Relaxed structures from a DFT study of CH3NCH2 adsorbed on Mo/N-terminated β-Mo2N(001)

They can include metastable forms and reference structures, such as a clean host or a free molecule. Learned potentials proposed many of the starting structures, and made any amorphous part.

A slab (C2H5Mo72N37), relaxed in rev-vdW-DF2 with the first 72 atoms held:
116
Lattice="12.0037 0 0 -3.0009 9.0027 0 0 0 27.5" pbc="T T F"
Mo 1.511 1.5 6
Mo 7.512 1.5 6
Mo -1.49 4.501 6
Mo 4.511 4.501 6
Mo 1.51 7.502 6
Mo 7.512 7.502 6
N 0.01 0 6.094
N 6.012 0 6.094
N 3.011 3.001 6.094
N 9.013 3.001 6.094
N 0.01 6.002 6.094
N 6.012 6.002 6.094
Mo 4.511 1.5 6.189
Mo 10.513 1.5 6.189
Mo 1.511 4.501 6.189
Mo 7.512 4.501 6.189
Mo -1.49 7.502 6.189
Mo 4.511 7.502 6.189
Mo 3.011 0 7.997
Mo 9.013 0 7.997
Mo 0.01 3.001 7.997
Mo 6.012 3.001 7.997
Mo 3.011 6.002 7.997
Mo 9.013 6.002 7.997
N 1.511 1.5 8.091
N 7.512 1.5 8.091
N -1.49 4.501 8.091
N 4.511 4.501 8.091
N 1.51 7.502 8.091
N 7.512 7.502 8.091
Mo 0.01 0 8.185
Mo 6.012 0 8.185
Mo 3.011 3.001 8.185
Mo 9.013 3.001 8.185
Mo 0.01 6.002 8.185
Mo 6.012 6.002 8.185
Mo 4.511 1.5 9.993
Mo 10.513 1.5 9.993
Mo 1.511 4.501 9.993
Mo 7.512 4.501 9.993
Mo -1.49 7.502 9.993
Mo 4.511 7.502 9.993
N 3.011 0 10.088
N 9.013 0 10.088
N 0.01 3.001 10.088
N 6.012 3.001 10.088
N 3.011 6.002 10.088
N 9.013 6.002 10.088
Mo 1.511 1.5 10.182
Mo 7.512 1.5 10.182
Mo -1.49 4.501 10.182
Mo 4.511 4.501 10.182
Mo 1.51 7.502 10.182
Mo 7.512 7.502 10.182
Mo 0.01 0 11.99
Mo 6.012 0 11.99
Mo 3.011 3.001 11.99
Mo 9.013 3.001 11.99
Mo 0.01 6.002 11.99
Mo 6.012 6.002 11.99
N 4.511 1.5 12.084
N 10.513 1.5 12.084
N 1.511 4.501 12.084
N 7.512 4.501 12.084
N -1.49 7.502 12.084
N 4.511 7.502 12.084
Mo 3.011 0 12.178
Mo 9.013 0 12.178
Mo 0.01 3.001 12.178
Mo 6.012 3.001 12.178
Mo 3.011 6.002 12.178
Mo 9.013 6.002 12.178
N 0.011 0.006 14.057
Mo 7.512 1.494 14.124
N 3.003 3.016 14.063
N 9.011 3.001 14.051
N -0.005 6.02 14.064
N 6.023 5.992 14.061
N 3.018 8.99 14.053
Mo 1.505 1.516 14.151
Mo 4.519 1.507 14.226
Mo -1.506 4.517 14.161
Mo 1.513 4.533 14.249
Mo 4.492 4.502 14.175
Mo 1.526 7.516 14.188
Mo 7.528 7.484 14.158
Mo 10.514 1.503 14.259
Mo 7.553 4.53 14.252
Mo -1.525 7.485 14.26
Mo 4.501 7.485 14.258
Mo 3.045 0.071 16.007
Mo 5.952 2.888 16.035
Mo -0.001 3.022 15.975
Mo 9.057 3.017 16.048
Mo 3.006 5.994 16.013
Mo 9.01 6 15.987
Mo 6.027 8.978 15.973
Mo 5.949 0.083 16.102
Mo 3.061 2.904 16.095
Mo 0.021 5.999 16.057
Mo 5.999 5.994 16.055
Mo 8.959 8.991 16.054
N 7.612 1.485 16.23
N 1.418 1.505 16.272
N -1.486 4.533 16.348
N 4.499 4.516 16.326
N 1.51 7.491 16.336
N 7.507 7.463 16.344
N 5.349 1.521 17.653
C 3.909 1.581 17.701
H 3.437 0.571 18.022
H 3.52 2.243 18.512
H 7.099 1.471 18.836
C 6.009 1.498 18.966
H 5.696 0.607 19.542
H 5.742 2.4 19.546

A slab (C2H5Mo72N37), relaxed in rev-vdW-DF2 with the first 72 atoms held:
116
Lattice="12.0037 0 0 -3.0009 9.0027 0 0 0 27.5" pbc="T T F"
Mo 1.511 1.5 6
Mo 7.512 1.5 6
Mo -1.49 4.501 6
Mo 4.511 4.501 6
Mo 1.51 7.502 6
Mo 7.512 7.502 6
N 0.01 0 6.094
N 6.012 0 6.094
N 3.011 3.001 6.094
N 9.013 3.001 6.094
N 0.01 6.002 6.094
N 6.012 6.002 6.094
Mo 4.511 1.5 6.189
Mo 10.513 1.5 6.189
Mo 1.511 4.501 6.189
Mo 7.512 4.501 6.189
Mo -1.49 7.502 6.189
Mo 4.511 7.502 6.189
Mo 3.011 0 7.997
Mo 9.013 0 7.997
Mo 0.01 3.001 7.997
Mo 6.012 3.001 7.997
Mo 3.011 6.002 7.997
Mo 9.013 6.002 7.997
N 1.511 1.5 8.091
N 7.512 1.5 8.091
N -1.49 4.501 8.091
N 4.511 4.501 8.091
N 1.51 7.502 8.091
N 7.512 7.502 8.091
Mo 0.01 0 8.185
Mo 6.012 0 8.185
Mo 3.011 3.001 8.185
Mo 9.013 3.001 8.185
Mo 0.01 6.002 8.185
Mo 6.012 6.002 8.185
Mo 4.511 1.5 9.993
Mo 10.513 1.5 9.993
Mo 1.511 4.501 9.993
Mo 7.512 4.501 9.993
Mo -1.49 7.502 9.993
Mo 4.511 7.502 9.993
N 3.011 0 10.088
N 9.013 0 10.088
N 0.01 3.001 10.088
N 6.012 3.001 10.088
N 3.011 6.002 10.088
N 9.013 6.002 10.088
Mo 1.511 1.5 10.182
Mo 7.512 1.5 10.182
Mo -1.49 4.501 10.182
Mo 4.511 4.501 10.182
Mo 1.51 7.502 10.182
Mo 7.512 7.502 10.182
Mo 0.01 0 11.99
Mo 6.012 0 11.99
Mo 3.011 3.001 11.99
Mo 9.013 3.001 11.99
Mo 0.01 6.002 11.99
Mo 6.012 6.002 11.99
N 4.511 1.5 12.084
N 10.513 1.5 12.084
N 1.511 4.501 12.084
N 7.512 4.501 12.084
N -1.49 7.502 12.084
N 4.511 7.502 12.084
Mo 3.011 0 12.178
Mo 9.013 0 12.178
Mo 0.01 3.001 12.178
Mo 6.012 3.001 12.178
Mo 3.011 6.002 12.178
Mo 9.013 6.002 12.178
N 0.008 0.007 14.047
N 6.004 0 14.049
N 0.008 5.994 14.044
N 3.01 2.997 14.065
N 9.01 3.002 14.071
N 6.012 6.002 14.058
Mo 1.498 7.497 14.104
Mo 7.511 7.497 14.149
Mo 1.517 1.499 14.171
Mo 7.515 1.495 14.165
Mo -1.461 4.511 14.184
Mo 4.527 4.484 14.154
Mo -1.527 7.484 14.229
Mo 4.533 1.52 14.252
Mo 10.524 1.524 14.263
Mo 1.501 4.498 14.267
Mo 7.504 4.501 14.266
Mo 4.495 7.497 14.256
Mo 6.049 0.044 16.047
Mo 11.971 0.057 16.036
Mo 0.023 3.024 16.014
Mo 6.016 2.994 15.98
Mo 3.032 5.985 15.973
Mo 8.995 6.006 15.958
Mo 6.008 9.001 15.98
Mo 3.008 3.006 16.059
Mo 9.01 2.997 16.067
Mo 5.968 6.021 16.055
Mo -0.069 6.094 16.122
Mo -0.018 8.922 16.132
N 1.606 7.476 16.19
N 1.501 1.522 16.343
N 4.531 4.474 16.338
N 10.502 4.498 16.337
N 7.501 7.507 16.302
N 7.535 1.514 16.352
N -0.55 7.345 17.791
H 9.578 6.338 18.103
C 0.199 8.456 18.266
C -1.82 7.191 18.494
H -2.448 8.108 18.474
H 1.229 8.248 18.578
H 2.652 0.092 18.972
H -1.631 6.942 19.554
